Relaxed surfaces of PdF2 (Pa-3)

Miller indices refer to the conventional cell with roughly a = 5.3 Å. A slab's termination, or an adsorbate's site, needn't be the most stable one. Unless it was free, the lattice is the bulk crystal's, which may come from another functional.

A (110) slab (24 F and 12 Pd atoms, net moment 2 μB), relaxed in r2SCAN with the first 16 atoms held:
36
Lattice="5.2954 0 0 0 7.5645 0 0 0 25.622" pbc="T T F"
Pd 2.648 1.726 10.921
F 4.477 4.312 10.947
Pd 2.648 5.508 10.921
F 0.818 6.703 10.894
F 1.829 3.623 11.617
F 4.477 1.664 12.115
F 1.829 0.975 12.785
Pd 0 3.562 12.811
F 3.466 6.148 12.837
Pd 0 7.344 12.811
F 0.818 5.459 13.507
F 3.466 3.5 14.005
F 4.477 0.42 14.728
Pd 2.648 1.615 14.701
F 0.818 2.811 14.675
Pd 2.648 5.397 14.701
F 4.396 0.86 7.335
F 3.714 3.319 8.023
F 1.849 7.478 7.983
Pd 2.783 1.608 8.088
F 4.67 5.697 8.189
Pd 0.202 3.994 8.608
F 1.875 4.876 9.049
Pd 0.012 7.483 9.036
F 1.078 2.193 9.098
F 3.494 7.416 10.287
F 1.828 7.321 15.285
F 4.385 5.483 15.936
Pd 0.273 0.236 16.419
F 1.705 4.863 16.502
Pd 5.29 4.119 17.032
F 4.122 0.645 17.682
Pd 2.563 1.832 17.787
F 3.588 3.499 17.837
F 1.479 0.189 17.966
F 0.94 2.854 18.227

A (100) slab (16 F and 8 Pd atoms), relaxed in r2SCAN with the first 12 atoms held:
24
Lattice="5.2954 0 0 0 5.4264 0 0 0 23.8134" pbc="T T F"
F 0.818 3.589 9.775
F 3.466 4.551 9.775
Pd 0 0 10.589
Pd 2.648 2.713 10.589
F 1.829 0.876 11.403
F 4.477 1.837 11.403
F 1.829 3.589 12.41
F 4.477 4.551 12.41
Pd 2.648 0 13.224
Pd 0 2.713 13.224
F 0.818 0.876 14.038
F 3.466 1.837 14.038
F 1.081 3.772 7.131
F 3.732 4.291 7.134
Pd 4.824 2.742 7.868
Pd 2.181 5.333 7.871
F 0.58 0.998 8.543
F 3.223 1.679 8.551
F 0.575 3.747 15.262
F 3.228 4.428 15.271
Pd 4.829 0.094 15.942
Pd 2.176 2.684 15.945
F 1.084 1.135 16.68
F 3.729 1.654 16.683

A (110) slab (24 F and 12 Pd atoms, net moment 4 μB), relaxed in r2SCAN with the first 14 atoms held:
36
Lattice="5.2954 0 0 0 7.5645 0 0 0 25.1241" pbc="T T F"
F 0.818 5.459 10.423
F 3.466 3.5 10.921
F 4.477 0.42 11.643
Pd 2.648 1.615 11.617
F 0.818 2.811 11.591
Pd 2.648 5.397 11.617
F 1.829 7.295 12.313
F 4.477 5.336 12.811
F 3.466 2.256 13.534
Pd 0 3.451 13.507
F 1.829 4.647 13.481
Pd 0 7.233 13.507
F 0.818 1.566 14.203
F 3.466 7.172 14.701
F 3.301 7.218 7.331
Pd 2.666 1.575 7.894
F 4.165 4.333 7.872
Pd 2.502 5.417 7.85
F 0.847 6.485 7.885
F 1.682 3.54 8.248
F 4.544 1.648 8.944
F 1.811 0.99 9.713
Pd 5.228 3.608 9.657
Pd 0.024 7.314 9.73
F 3.542 6.23 9.902
F 0.895 6.401 15.222
F 4.458 4.077 15.411
Pd 2.672 5.317 15.394
Pd 2.58 1.459 15.467
F 1.896 3.418 16.18
F 4.33 1.526 16.876
Pd 0.018 3.491 17.23
F 3.495 6.146 17.239
F 1.518 0.734 17.252
Pd 5.15 7.214 17.274
F 0.653 5.413 17.793

A (210) slab (40 F and 20 Pd atoms, net moment 1.8 μB), relaxed in r2SCAN with the first 18 atoms held:
60
Lattice="5.2954 0 0 0 12.0648 0 0 0 26.1322" pbc="T T F"
F 0.818 4.597 11.045
F 1.829 10.629 11.045
Pd 0 1.013 11.881
Pd 2.648 7.045 11.881
F 3.466 3.461 12.716
F 4.477 9.493 12.716
F 3.466 0.58 12.996
F 4.477 6.613 12.996
F 0.818 2.596 13.137
Pd 0 4.604 13.066
F 1.829 8.629 13.137
Pd 2.648 10.637 13.066
F 1.829 5.748 13.416
F 0.818 11.78 13.416
Pd 2.648 2.164 14.251
Pd 0 8.196 14.251
F 4.477 4.612 15.087
F 3.466 10.645 15.087
F 3.303 9.752 7.603
F 4.001 1.014 7.977
F 4.189 7.016 7.973
Pd 4.956 10.929 7.958
Pd 2.521 8.024 8.209
F 1.209 0.334 8.328
F 4.699 3.963 8.331
Pd 0.298 2.206 8.36
F 1.693 6.269 8.468
F 0.854 9.147 8.587
F 1.924 3.208 8.7
Pd 5.199 5.786 9.458
Pd 2.864 11.943 9.532
F 3.497 8.329 10.398
F 4.362 2.266 10.458
F 3.435 5.41 10.643
Pd 2.617 3.409 10.714
Pd 0.033 9.392 10.704
F 4.502 11.454 10.679
F 1.782 1.399 10.819
F 0.78 7.397 10.793
F 4.43 1.777 15.313
F 3.428 7.844 15.339
Pd 2.681 5.85 15.428
Pd 5.265 11.833 15.418
F 1.854 3.788 15.454
F 0.787 9.831 15.489
F 1.714 0.91 15.674
F 0.85 6.912 15.734
Pd 0.217 3.298 16.6
Pd 2.552 9.456 16.674
F 4.572 12.033 17.432
F 3.502 6.094 17.545
F 4.341 8.972 17.665
Pd 2.946 0.971 17.772
F 3.857 2.842 17.804
F 2.051 11.279 17.801
Pd 5.169 7.217 17.923
F 1.354 2.162 18.155
Pd 2.308 4.313 18.174
F 1.541 8.225 18.16
F 0.655 5.49 18.529

A (210) slab (40 F and 20 Pd atoms, net moment 6 μB), relaxed in r2SCAN with the first 18 atoms held:
60
Lattice="5.2954 0 0 0 12.0648 0 0 0 26.1322" pbc="T T F"
F 0.818 4.597 11.045
F 1.829 10.629 11.045
Pd 0 1.013 11.881
Pd 2.648 7.045 11.881
F 3.466 3.461 12.716
F 4.477 9.493 12.716
F 3.466 0.58 12.996
F 4.477 6.613 12.996
F 0.818 2.596 13.137
Pd 0 4.604 13.066
F 1.829 8.629 13.137
Pd 2.648 10.637 13.066
F 1.829 5.748 13.416
F 0.818 11.78 13.416
Pd 2.648 2.164 14.251
Pd 0 8.196 14.251
F 4.477 4.612 15.087
F 3.466 10.645 15.087
F 3.205 9.781 7.576
F 3.927 1.047 7.976
F 4.134 7.055 7.985
Pd 4.849 10.981 7.961
Pd 2.455 8.054 8.202
F 1.124 0.385 8.282
F 4.64 3.987 8.34
Pd 0.235 2.234 8.36
F 1.658 6.288 8.465
F 0.774 9.185 8.589
F 1.871 3.223 8.7
Pd 5.173 5.807 9.461
Pd 2.836 11.967 9.566
F 4.358 2.275 10.447
F 3.486 8.338 10.407
F 3.423 5.414 10.645
Pd 2.608 3.422 10.713
Pd 0.03 9.389 10.714
F 4.548 11.429 10.704
F 1.8 1.415 10.793
F 0.774 7.392 10.792
F 4.448 1.762 15.339
F 3.422 7.849 15.34
F 1.9 3.812 15.428
Pd 2.677 5.853 15.418
Pd 5.256 11.82 15.419
F 0.775 9.827 15.487
F 1.71 0.902 15.685
F 0.838 6.903 15.725
Pd 0.189 3.274 16.566
Pd 2.526 9.434 16.671
F 4.518 12.018 17.432
F 3.422 6.057 17.543
F 4.305 8.953 17.667
Pd 2.882 0.943 17.773
F 3.771 2.792 17.85
F 1.993 11.255 17.792
Pd 5.103 7.188 17.93
F 1.486 8.187 18.147
F 1.279 2.13 18.157
Pd 2.201 4.26 18.171
F 0.558 5.46 18.556

A (111) slab (32 F and 16 Pd atoms), relaxed in r2SCAN with the first 18 atoms held:
48
Lattice="7.4711 0 0 -3.7178 6.5879 0 0 0 25.6796" pbc="T T F"
F 3.777 1.934 11.21
Pd 1.912 3.06 11.301
Pd 5.648 3.06 11.301
Pd 0.053 6.354 11.301
Pd 3.789 6.354 11.301
F 0.047 4.187 11.392
F 0.758 1.547 12.343
F -2.528 4.841 12.343
F 1.924 6.038 12.386
F 3.066 0.104 13.337
F 5.653 2.201 13.294
F 2.635 3.398 13.336
F 0.059 4.053 14.287
Pd 0.053 1.885 14.378
Pd 3.789 1.885 14.378
Pd -1.806 5.179 14.378
Pd 1.93 5.179 14.378
F 3.801 6.305 14.469
F 1.993 4.213 7.237
F -0.794 2.277 7.286
F -1.11 5.671 7.269
F 3.801 1.925 8.032
Pd 1.858 0.787 8.223
Pd 5.603 0.846 8.161
Pd 0.021 4.117 8.201
Pd 3.728 4.091 8.195
F 3.661 6.303 8.173
F -1.972 3.903 9.227
F 0.81 6.019 9.177
F 1.199 2.596 9.251
F 1.917 0.035 10.208
F 6.376 1.301 10.371
F 3.026 4.599 10.359
F 4.92 0.35 15.309
F 4.552 3.64 15.321
F 1.908 1.616 15.472
F -1.093 5.643 16.428
F -0.703 2.22 16.503
F 2.078 4.336 16.453
Pd 5.692 0.805 17.519
Pd 1.966 0.864 17.457
F 3.917 1.936 17.507
Pd 0.085 4.123 17.478
Pd 3.849 4.148 17.485
F 3.776 6.314 17.647
F 1.217 2.568 18.411
F -1.886 4.026 18.442
F 0.901 5.962 18.393
